Relaxed structures: P63/mmc Be(0001) on P41212 SiO2(101)

19 cells of Be(0001) on 2 of SiO2(101), with [8-1-70] along [1-1-1]; the film is strained by +0.5% and −0.9% in the plane and +0.1% along its normal. The learned potential PET-MAD placed the film on the substrate, for up to three pairs of terminations. DFT then relaxed up to 6 Å on each side of the interface, with the rest of the substrate held and the rest of the film rigid, and the same atoms of each slab alone.

The interface (Be114O80Si40), relaxed in r2SCAN+rVV10:
234
Lattice="4.9536 8.4577 0 -4.9536 8.4577 0 0 0 43.2" pbc="T T F"
O -1.046 5.023 6.532
O -1.047 13.48 6.532
Si -0.746 5.911 7.748
O -1.033 7.579 7.686
O 3.921 7.579 7.686
Si -0.746 14.369 7.748
O 0.823 5.942 8.288
O 0.823 14.4 8.288
O -0.398 1.629 8.498
O -2.837 9.314 8.498
O 2.117 9.314 8.498
O -0.398 10.087 8.498
Si 1.109 2.041 8.605
Si 1.109 10.499 8.605
Si -1.317 8.712 8.733
Si 3.637 8.712 8.733
O 1.571 3.469 8.95
O 1.571 11.927 8.95
O -1.627 5.465 9.109
O -1.627 13.923 9.109
Si 1.78 5.123 9.242
Si 1.78 13.581 9.242
O -1.165 8.297 10.276
O 3.789 8.297 10.276
O 1.321 5.317 10.767
O 1.321 13.775 10.767
Si -0.966 8.776 11.814
Si 3.987 8.776 11.814
O -1.3 10.358 11.816
O 3.653 10.358 11.816
O -4.385 8.535 12.245
O 0.569 8.535 12.245
O -0.569 4.381 12.349
Si 0.964 4.868 12.256
O -0.569 12.838 12.349
Si 0.964 13.326 12.256
O 1.908 3.646 12.722
O 1.908 12.104 12.722
Si -1.513 3.158 12.815
O -1.908 7.95 12.826
O 3.046 7.95 12.826
Si -1.513 11.616 12.815
O 1.174 6.131 13.235
O 1.174 14.589 13.235
Si -3.441 7.708 13.26
Si 1.512 7.708 13.26
O -1.174 2.687 14.32
O -1.174 11.144 14.32
O -3.651 8.242 14.766
O 1.303 8.242 14.766
Si -0.964 3.22 15.827
Si -0.964 11.678 15.827
O -1.302 4.797 15.851
O -1.303 13.255 15.851
O 0.569 2.978 16.26
Si -3.989 7.77 16.271
Si 0.964 7.77 16.271
O 0.569 11.436 16.26
O -0.569 7.282 16.364
O -0.569 15.74 16.364
O -3.046 6.547 16.737
O 1.908 6.547 16.737
Si -1.513 6.06 16.83
Si 3.441 6.06 16.83
O -1.908 10.851 16.841
O 3.046 10.851 16.841
O -3.779 9.033 17.25
O 1.174 9.033 17.25
Si -3.441 10.61 17.275
Si 1.512 10.61 17.275
O -1.174 5.588 18.335
O -1.174 14.046 18.335
O 1.302 2.685 18.781
O 1.303 11.143 18.781
Si -0.964 6.121 19.842
Si -0.964 14.579 19.842
O -1.302 7.698 19.866
O 3.651 7.698 19.866
Si 0.964 2.213 20.286
O 0.569 5.88 20.275
Si 0.964 10.671 20.286
O 0.569 14.337 20.275
O -0.569 1.726 20.379
O -0.569 10.183 20.379
Si -1.513 8.961 20.845
Si 3.441 8.961 20.845
O -3.046 9.449 20.752
O 1.908 9.449 20.752
O -1.908 5.295 20.856
O 3.046 5.295 20.856
O 1.188 3.463 21.258
Si 1.506 5.038 21.288
O 1.185 11.919 21.254
Si 1.507 13.493 21.294
O -1.133 8.622 22.348
O 3.877 8.558 22.359
O 1.191 5.503 22.791
O 1.224 13.883 22.834
Si 4.189 8.844 23.924
Si -0.871 8.884 23.9
O 0.721 8.739 24.143
O -0.939 1.925 24.303
Si 0.926 4.95 24.294
O -4.202 8.388 24.311
Si 1.013 13.184 24.294
O -1.397 10.268 24.501
O -0.496 12.697 24.538
O -0.568 4.434 24.565
O -1.649 7.633 24.574
O 2.011 11.967 24.602
O 1.956 3.782 24.672
O 3.149 7.937 24.773
Si -3.145 7.498 25.124
Si 1.595 7.811 25.113
Si -1.442 3.199 25.214
O 1.133 6.292 25.169
Si -1.58 11.71 25.285
O 1.326 14.44 25.281
O -2.921 7.937 26.718
O 1.274 8.327 26.67
Be 3.483 10.96 27.491
Be -2.245 9.206 27.581
Be 1.697 9.662 27.583
Be -0.48 10.534 27.643
Be -2.554 11.397 27.586
Be -0.739 12.721 27.614
Be 0.546 1.661 27.743
Be 0.329 3.826 27.704
Be -1.752 4.703 27.677
Be 2.157 5.144 27.714
Be -1.946 6.881 27.666
Be -4.198 7.826 27.744
Be -0.106 8.261 27.669
Be 1.332 11.814 27.683
Be 1.061 13.947 27.697
Be -0.972 14.916 27.71
Be 0.037 5.937 27.756
Be 2.005 7.315 27.779
Be 3.835 8.725 27.77
Be -0.964 9.267 29.448
Be 0.123 0.405 29.539
Be -0.216 2.628 29.489
Be 1.614 3.943 29.5
Be -0.484 4.838 29.54
Be -2.554 5.743 29.468
Be 1.355 6.181 29.494
Be -0.704 7.075 29.479
Be 3.233 7.539 29.519
Be 2.948 9.728 29.455
Be -3.045 10.17 29.455
Be 0.83 10.591 29.467
Be -1.258 11.508 29.464
Be 2.631 11.959 29.462
Be 0.553 12.807 29.526
Be -1.506 13.747 29.522
Be 0.346 15.079 29.488
Be -2.78 7.953 29.582
Be 1.13 8.401 29.581
Be 0.612 1.599 31.304
Be 0.333 3.817 31.303
Be -1.756 4.701 31.305
Be 2.164 5.147 31.307
Be 0.076 6.038 31.31
Be -2 6.92 31.311
Be 1.921 7.374 31.306
Be -4.081 7.816 31.315
Be -0.181 8.265 31.301
Be 3.74 8.717 31.313
Be -2.256 9.157 31.303
Be 1.654 9.604 31.294
Be -0.437 10.488 31.286
Be 3.467 10.94 31.279
Be -2.534 11.38 31.286
Be 1.378 11.812 31.31
Be -0.711 12.709 31.292
Be 1.122 14.039 31.285
Be -0.958 14.934 31.318
Be 0.069 0.392 33.1
Be -0.192 2.618 33.1
Be 1.633 3.953 33.1
Be -0.453 4.843 33.1
Be -2.538 5.734 33.1
Be 1.372 6.179 33.1
Be -0.713 7.069 33.1
Be 3.197 7.514 33.1
Be -2.799 7.959 33.1
Be 1.112 8.404 33.1
Be -0.974 9.295 33.1
Be 2.937 9.74 33.1
Be -3.06 10.185 33.1
Be 0.851 10.63 33.1
Be -1.235 11.52 33.1
Be 2.676 11.966 33.1
Be 0.59 12.856 33.1
Be -1.496 13.746 33.1
Be 0.329 15.082 33.1
Be 0.6 1.584 34.886
Be 0.339 3.809 34.886
Be -1.747 4.7 34.886
Be 2.164 5.145 34.886
Be 0.078 6.035 34.886
Be -2.008 6.925 34.886
Be 1.903 7.371 34.886
Be -4.093 7.816 34.886
Be -0.183 8.261 34.886
Be 3.728 8.706 34.886
Be -2.268 9.151 34.886
Be 1.643 9.596 34.886
Be -0.443 10.487 34.886
Be 3.468 10.932 34.886
Be -2.529 11.377 34.886
Be 1.382 11.822 34.886
Be -0.704 12.712 34.886
Be 1.121 14.048 34.886
Be -0.965 14.938 34.886
Be 0.07 0.393 36.718
Be -0.191 2.619 36.718
Be 1.634 3.955 36.718
Be -0.452 4.845 36.718
Be -2.538 5.735 36.718
Be 1.373 6.18 36.718
Be -0.713 7.071 36.718
Be 3.198 7.516 36.718
Be -2.798 7.961 36.718
Be 1.113 8.406 36.718
Be -0.973 9.296 36.718
Be 2.938 9.741 36.718
Be -3.059 10.187 36.718
Be 0.852 10.632 36.718
Be -1.234 11.522 36.718
Be 2.677 11.967 36.718
Be 0.591 12.857 36.718
Be -1.495 13.748 36.718
Be 0.33 15.083 36.718

The strained slab of P63/mmc Be(0001) alone (Be114), relaxed in r2SCAN+rVV10:
114
Lattice="4.9536 8.4577 0 -4.9536 8.4577 0 0 0 22.4" pbc="T T F"
Be 0.599 1.549 6.628
Be 0.339 3.775 6.628
Be -1.747 4.665 6.628
Be 2.164 5.11 6.628
Be 0.078 6 6.628
Be -2.008 6.891 6.628
Be 1.903 7.336 6.628
Be -4.094 7.781 6.628
Be -0.183 8.226 6.628
Be 3.728 8.671 6.628
Be -2.269 9.116 6.628
Be 1.642 9.561 6.628
Be -0.444 10.452 6.628
Be 3.467 10.897 6.628
Be -2.529 11.342 6.628
Be 1.381 11.787 6.628
Be -0.704 12.677 6.628
Be 1.121 14.013 6.628
Be -0.965 14.903 6.628
Be 0.06 0.367 8.476
Be -0.201 2.592 8.476
Be 1.624 3.928 8.476
Be -0.461 4.818 8.476
Be -2.547 5.708 8.476
Be 1.364 6.153 8.476
Be -0.722 7.044 8.476
Be 3.189 7.489 8.476
Be -2.808 7.934 8.476
Be 1.103 8.379 8.476
Be -0.983 9.269 8.476
Be 2.928 9.715 8.476
Be -3.068 10.16 8.476
Be 0.842 10.605 8.476
Be -1.244 11.495 8.476
Be 2.667 11.94 8.476
Be 0.582 12.831 8.476
Be -1.504 13.721 8.476
Be 0.321 15.056 8.476
Be 0.606 1.564 10.286
Be 0.345 3.789 10.286
Be -1.741 4.68 10.286
Be 2.17 5.125 10.286
Be 0.085 6.015 10.286
Be -2.001 6.905 10.286
Be 1.909 7.35 10.286
Be -4.087 7.796 10.286
Be -0.176 8.241 10.286
Be 3.735 8.686 10.286
Be -2.262 9.131 10.286
Be 1.649 9.576 10.286
Be -0.437 10.466 10.286
Be 3.474 10.912 10.286
Be -2.523 11.357 10.286
Be 1.388 11.802 10.286
Be -0.698 12.692 10.286
Be 1.127 14.028 10.286
Be -0.958 14.918 10.286
Be 0.065 0.371 12.088
Be -0.196 2.596 12.088
Be 1.629 3.932 12.088
Be -0.456 4.822 12.088
Be -2.542 5.712 12.088
Be 1.369 6.157 12.088
Be -0.717 7.048 12.088
Be 3.194 7.493 12.088
Be -2.803 7.938 12.088
Be 1.108 8.383 12.088
Be -0.978 9.274 12.088
Be 2.933 9.719 12.088
Be -3.064 10.164 12.088
Be 0.847 10.609 12.088
Be -1.238 11.499 12.088
Be 2.672 11.944 12.088
Be 0.587 12.835 12.088
Be -1.499 13.725 12.088
Be 0.326 15.06 12.088
Be 0.596 1.563 13.873
Be 0.335 3.788 13.873
Be -1.75 4.678 13.873
Be 2.16 5.124 13.873
Be 0.075 6.014 13.873
Be -2.011 6.904 13.873
Be 1.9 7.349 13.873
Be -4.097 7.795 13.873
Be -0.186 8.24 13.873
Be 3.725 8.685 13.873
Be -2.272 9.13 13.873
Be 1.639 9.575 13.873
Be -0.447 10.465 13.873
Be 3.464 10.911 13.873
Be -2.533 11.356 13.873
Be 1.378 11.801 13.873
Be -0.708 12.691 13.873
Be 1.117 14.027 13.873
Be -0.968 14.917 13.873
Be 0.066 0.372 15.706
Be -0.195 2.598 15.706
Be 1.63 3.933 15.706
Be -0.455 4.824 15.706
Be -2.541 5.714 15.706
Be 1.369 6.159 15.706
Be -0.716 7.049 15.706
Be 3.195 7.494 15.706
Be -2.802 7.94 15.706
Be 1.109 8.385 15.706
Be -0.977 9.275 15.706
Be 2.934 9.72 15.706
Be -3.063 10.165 15.706
Be 0.848 10.61 15.706
Be -1.238 11.501 15.706
Be 2.673 11.946 15.706
Be 0.587 12.836 15.706
Be -1.498 13.726 15.706
Be 0.327 15.062 15.706
